Relaxed structures: Ta4Nb2C5

The amount of Cl in Ta4Nb2C5 was varied, by putting it in place of one C atom (site 3 of 3) in cells of 33 and 11 atoms. In each cell the atoms and the lattice relaxed.

Ta4Nb2C5 (C2/m), relaxed in r2SCAN+SOC (our DFT code):
{"group": "C2/m", "cell": {"a": 5.456, "b": 9.442, "c": 5.448, "beta": 109.45}, "sites": [["C", "2a", 0, 0, 0], ["C", "4g", 0, 0.3306, 0], ["C", "4h", 0, 0.167, 0.5], ["Nb", "4i", 0.2391, 0, 0.7599], ["Ta", "8j", 0.242, 0.1739, 0.247]]}

Ta4Nb2C5 (C2/m), relaxed in MS0 (VASP):
{"group": "C2/m", "cell": {"a": 5.439, "b": 9.417, "c": 5.43, "beta": 109.46}, "sites": [["C", "2a", 0, 0, 0], ["C", "4g", 0, 0.3312, 0], ["C", "4h", 0, 0.1666, 0.5], ["Nb", "4i", 0.2386, 0, 0.7603], ["Ta", "8j", 0.2418, 0.1743, 0.2469]]}

Ta4Nb2C5 (C2/m), relaxed in HSE06 (our DFT code):
{"group": "C2/m", "cell": {"a": 5.441, "b": 9.407, "c": 5.432, "beta": 109.52}, "sites": [["C", "2a", 0, 0, 0], ["C", "4g", 0, 0.3313, 0], ["C", "4h", 0, 0.1662, 0.5], ["Nb", "4i", 0.2377, 0, 0.7608], ["Ta", "8j", 0.2419, 0.1743, 0.2469]]}

Cl substituting for C (site 3 of 3) in Ta4Nb2C5 (C2/m), 6.67% Cl, relaxed in r2SCAN (our DFT code):
33
Lattice="-0.9155 -4.7751 -5.177 -0.9155 4.7751 -5.177 7.3522 0 -5.167" pbc="T T T"
Ta 5.568 3.105 -11.657
Nb 5.425 -0.012 -11.624
Ta 5.362 -3.14 -11.49
Nb 0.075 -0.149 -11.432
C 6.403 -1.664 -10.414
C 3.681 -3.157 -10.347
C 0.958 -1.664 -10.28
C 3.681 0.01 -10.347
C 6.437 1.62 -10.333
C 3.681 3.157 -10.347
Ta 2 -3.14 -9.204
Nb 1.937 -0.012 -9.071
Ta 4.56 1.668 -9.075
Nb 4.676 4.754 -9.082
Ta 4.57 -1.626 -9.049
Ta 1.793 3.105 -9.038
C 5.511 -3.183 -7.762
C 2.766 1.592 -7.756
C 5.529 3.16 -7.769
C 2.748 -1.615 -7.748
Ta 3.707 3.149 -6.469
Ta 3.717 -3.107 -6.442
Nb 3.601 -0.021 -6.435
Ta 0.967 1.66 -6.425
Ta 1.048 -1.468 -6.332
C 1.84 -3.155 -5.185
C 7.302 0.045 -5.24
C 1.891 0.045 -5.101
Nb -0.066 -0.149 -4.096
Ta -0.123 3.307 -4.019
Ta -0.042 -3.115 -3.926
C 0.92 -1.571 -2.587
Cl 0.92 1.572 -2.587

Cl substituting for C (site 3 of 3) in Ta4Nb2C5 (C2/m), 6.67% Cl, relaxed in PBEsol (our DFT code):
33
Lattice="-0.9088 -4.7433 -5.1444 -0.9088 4.7433 -5.1444 7.3111 0 -5.1367" pbc="T T T"
Ta 5.534 3.09 -11.579
Nb 5.396 -0.008 -11.544
Ta 5.349 -3.118 -11.433
Nb 0.062 -0.137 -11.37
C 3.662 -3.145 -10.284
C 6.371 -1.639 -10.343
C 3.662 0.009 -10.284
C 6.4 1.6 -10.276
C 3.662 3.144 -10.284
C 0.954 -1.639 -10.224
Ta 1.976 -3.118 -9.134
Ta 4.543 -1.622 -9
Nb 1.929 -0.008 -9.023
Ta 4.537 1.654 -9.019
Ta 1.79 3.09 -8.989
Nb 4.652 4.727 -9.034
C 5.482 -3.163 -7.715
C 2.739 -1.595 -7.703
C 2.751 1.58 -7.708
C 5.494 3.148 -7.72
Ta 3.697 -3.089 -6.404
Nb 3.581 -0.016 -6.389
Ta 0.962 1.65 -6.39
Ta 3.691 3.121 -6.423
Ta 1.039 -1.48 -6.302
C 7.268 0.04 -5.197
C 1.834 -3.143 -5.147
C 1.875 0.04 -5.082
Nb -0.048 -0.137 -4.061
Ta -0.117 3.263 -3.984
Ta -0.04 -3.094 -3.897
C 0.916 -1.561 -2.571
Cl 0.916 1.556 -2.571

Cl substituting for C (site 3 of 3) in Ta4Nb2C5 (C2/m), 6.67% Cl, relaxed in r2SCAN+SOC (our DFT code):
33
Lattice="-0.915 -4.7742 -5.1749 -0.915 4.7742 -5.1749 7.3502 0 -5.1652" pbc="T T T"
Ta 5.567 3.105 -11.653
Nb 5.424 -0.012 -11.62
Ta 5.359 -3.141 -11.486
Nb 0.077 -0.15 -11.429
C 6.402 -1.665 -10.412
C 3.68 -3.156 -10.343
C 0.958 -1.665 -10.275
C 3.68 0.009 -10.343
C 6.436 1.62 -10.328
C 3.68 3.156 -10.343
Ta 2.001 -3.141 -9.201
Nb 1.936 -0.012 -9.067
Ta 4.56 1.667 -9.072
Nb 4.676 4.753 -9.078
Ta 4.57 -1.625 -9.046
Ta 1.794 3.105 -9.034
C 5.51 -3.182 -7.759
C 2.766 1.593 -7.753
C 5.53 3.157 -7.766
C 2.746 -1.617 -7.745
Ta 3.706 3.149 -6.466
Ta 3.715 -3.107 -6.44
Nb 3.6 -0.022 -6.433
Ta 0.966 1.658 -6.422
Ta 1.047 -1.465 -6.328
C 1.839 -3.154 -5.184
C 7.3 0.046 -5.24
C 1.891 0.046 -5.096
Nb -0.067 -0.15 -4.093
Ta -0.122 3.309 -4.019
Ta -0.041 -3.116 -3.924
C 0.92 -1.571 -2.586
Cl 0.92 1.574 -2.586

Cl substituting for C (site 3 of 3) in Ta4Nb2C5 (C2/m), 6.67% Cl, relaxed in MS0 (VASP):
33
Lattice="-0.9141 -4.7606 -5.1588 -0.9141 4.7606 -5.1588 7.3323 0 -5.1472" pbc="T T T"
Nb 5.404 -0.013 -11.58
Ta 5.554 3.091 -11.617
Ta 5.341 -3.13 -11.448
Nb 0.074 -0.152 -11.386
C 6.384 -1.657 -10.384
C 3.669 -3.152 -10.31
C 3.669 0.01 -10.31
C 6.418 1.609 -10.296
C 3.669 3.151 -10.31
C 0.955 -1.657 -10.236
Ta 1.998 -3.13 -9.172
Nb 4.666 4.739 -9.053
Ta 4.555 -1.626 -9.019
Nb 1.934 -0.013 -9.04
Ta 4.545 1.666 -9.042
Ta 1.785 3.091 -9.003
C 5.496 -3.176 -7.734
C 2.74 -1.608 -7.719
C 2.757 1.585 -7.727
C 5.513 3.152 -7.742
Ta 3.707 -3.095 -6.419
Nb 3.587 -0.021 -6.408
Ta 0.966 1.66 -6.399
Ta 3.698 3.135 -6.442
Ta 1.052 -1.461 -6.301
C 1.835 -3.152 -5.165
C 7.282 0.049 -5.226
C 1.885 0.049 -5.076
Nb -0.068 -0.152 -4.087
Ta -0.132 3.299 -4.013
Ta -0.045 -3.101 -3.914
C 0.917 -1.563 -2.577
Cl 0.917 1.572 -2.577

Cl substituting for C (site 3 of 3) in Ta4Nb2C5 (C2/m), 6.67% Cl, relaxed in HSE06 (our DFT code):
33
Lattice="-0.9093 -4.7566 -5.1543 -0.9093 4.7566 -5.1543 7.3308 0 -5.1492" pbc="T T T"
Nb 5.408 -0.013 -11.571
Ta 5.558 3.092 -11.607
Ta 5.358 -3.124 -11.446
Nb 0.071 -0.147 -11.376
C 6.387 -1.648 -10.371
C 3.675 -3.153 -10.305
C 3.675 0.009 -10.305
C 6.422 1.606 -10.292
C 3.675 3.152 -10.305
C 0.963 -1.648 -10.239
Ta 1.991 -3.124 -9.165
Nb 4.675 4.739 -9.054
Ta 4.556 -1.626 -9.017
Nb 1.941 -0.013 -9.039
Ta 4.551 1.664 -9.039
Ta 1.792 3.092 -9.003
C 5.497 -3.177 -7.732
C 2.746 -1.601 -7.717
C 2.761 1.58 -7.724
C 5.513 3.156 -7.739
Ta 3.708 -3.092 -6.417
Nb 3.584 -0.018 -6.402
Ta 0.969 1.658 -6.396
Ta 3.703 3.131 -6.439
Ta 1.044 -1.469 -6.312
C 1.837 -3.151 -5.164
C 7.282 0.043 -5.217
C 1.886 0.043 -5.084
Nb -0.052 -0.147 -4.085
Ta -0.116 3.287 -3.995
Ta -0.041 -3.099 -3.91
C 0.919 -1.56 -2.576
Cl 0.919 1.556 -2.576

Cl substituting for C (site 3 of 3) in Ta4Nb2C5 (C2/m), 20% Cl, relaxed in r2SCAN (our DFT code):
11
Lattice="1.9278 0 -5.2241 -2.8085 -4.9485 0.0242 -2.8085 4.9485 0.0242" pbc="T T T"
Nb -0.003 -0.218 -4.075
Ta -2.589 1.712 -4.077
Ta -2.882 -1.485 -3.963
Cl -1.845 -3.315 -2.588
C -1.845 3.277 -2.588
Ta -0.808 -1.485 -1.212
Nb -3.687 -0.218 -1.101
Ta -1.1 1.712 -1.099
C -2.809 -4.82 0.024
C -2.809 -1.809 0.024
C -2.809 1.702 0.024

Cl substituting for C (site 3 of 3) in Ta4Nb2C5 (C2/m), 20% Cl, relaxed in PBEsol (our DFT code):
11
Lattice="1.9052 0 -5.1978 -2.7885 -4.8903 0.0193 -2.7885 4.8903 0.0193" pbc="T T T"
Ta -2.866 -1.488 -3.95
Nb 0.005 -0.197 -4.05
Ta -2.592 1.69 -4.045
Cl -1.836 -3.275 -2.58
C -1.836 3.247 -2.58
Ta -0.805 -1.488 -1.209
Nb -3.677 -0.197 -1.109
Ta -1.08 1.69 -1.114
C -2.788 -4.779 0.019
C -2.788 -1.763 0.019
C -2.788 1.671 0.019

Cl substituting for C (site 3 of 3) in Ta4Nb2C5 (C2/m), 20% Cl, relaxed in r2SCAN+SOC (our DFT code):
11
Lattice="1.9305 0 -5.222 -2.8092 -4.949 0.0254 -2.8092 4.949 0.0254" pbc="T T T"
Nb 0 -0.219 -4.073
Ta -2.586 1.712 -4.074
Ta -2.88 -1.483 -3.961
Cl -1.844 -3.316 -2.586
C -1.844 3.275 -2.586
Ta -0.808 -1.483 -1.21
Nb -3.688 -0.219 -1.098
Ta -1.102 1.712 -1.097
C -2.809 -4.819 0.025
C -2.809 -1.811 0.025
C -2.809 1.703 0.025

Cl substituting for C (site 3 of 3) in Ta4Nb2C5 (C2/m), 20% Cl, relaxed in MS0 (VASP):
11
Lattice="1.9245 0 -5.2054 -2.8058 -4.9342 0.0234 -2.8058 4.9342 0.0234" pbc="T T T"
Nb 0.001 -0.222 -4.066
Ta -2.584 1.708 -4.065
Ta -2.892 -1.482 -3.958
Cl -1.844 -3.298 -2.579
C -1.844 3.27 -2.579
Ta -0.795 -1.482 -1.201
Nb -3.688 -0.222 -1.092
Ta -1.103 1.708 -1.093
C -2.806 -4.8 0.023
C -2.806 -1.803 0.023
C -2.806 1.688 0.023

Cl substituting for C (site 3 of 3) in Ta4Nb2C5 (C2/m), 20% Cl, relaxed in HSE06 (our DFT code):
11
Lattice="1.9256 0 -5.2099 -2.7971 -4.9245 0.0271 -2.7971 4.9245 0.0271" pbc="T T T"
Nb 0.017 -0.213 -4.076
Ta -2.582 1.71 -4.06
Ta -2.862 -1.487 -3.944
Cl -1.834 -3.311 -2.578
C -1.834 3.269 -2.578
Ta -0.807 -1.487 -1.211
Nb -3.686 -0.213 -1.08
Ta -1.087 1.71 -1.096
C -2.797 -4.8 0.027
C -2.797 -1.79 0.027
C -2.797 1.688 0.027
